Relaxed crystal structures

Cu2NiGeO5 (C2/m), relaxed in r2SCAN+U:
{"group": "C2/m", "cell": {"a": 9.573, "b": 6.298, "c": 8.005, "beta": 118.64}, "sites": [["Cu", "4e", 0.25, 0.25, 0], ["Cu", "4i", 0.1091, 0, 0.1955], ["Ni", "4h", 0, 0.2613, 0.5], ["Ge", "4i", 0.2747, 0, 0.6501], ["O", "4i", 0.097, 0, 0.4249], ["O", "4i", 0.1268, 0, 0.9676], ["O", "4i", 0.4478, 0, 0.633], ["O", "8j", 0.236, 0.2327, 0.7439]]}

Cu11O2(AsO4)6 (P-1), relaxed in r2SCAN+U:
{"group": "P-1", "cell": {"a": 8.095, "b": 8.062, "c": 8.305, "alpha": 106.82, "beta": 108.62, "gamma": 90.22}, "sites": [["Cu", "1a", 0, 0, 0], ["Cu", "2i", 0.1423, 0.8028, 0.2737], ["Cu", "2i", 0.1401, 0.3824, 0.1518], ["Cu", "2i", 0.2741, 0.5992, 0.5262], ["Cu", "2i", 0.3013, 0.1691, 0.8645], ["Cu", "2i", 0.4961, 0.2945, 0.6493], ["As", "2i", 0.0812, 0.1952, 0.4394], ["As", "2i", 0.2682, 0.5894, 0.9384], ["As", "2i", 0.4287, 0.088, 0.2424], ["O", "2i", 0.0223, 0.0119, 0.2503], ["O", "2i", 0.0868, 0.7831, 0.4842], ["O", "2i", 0.1128, 0.3679, 0.3716], ["O", "2i", 0.1125, 0.7203, 0.989], ["O", "2i", 0.1928, 0.3868, 0.9397], ["O", "2i", 0.2462, 0.1189, 0.0737], ["O", "2i", 0.2629, 0.1767, 0.6025], ["O", "2i", 0.2683, 0.6054, 0.2963], ["O", "2i", 0.2842, 0.5537, 0.7385], ["O", "2i", 0.3711, 0.9441, 0.3271], ["O", "2i", 0.3952, 0.9499, 0.8207], ["O", "2i", 0.4658, 0.668, 0.0955], ["O", "2i", 0.477, 0.2892, 0.4013]]}
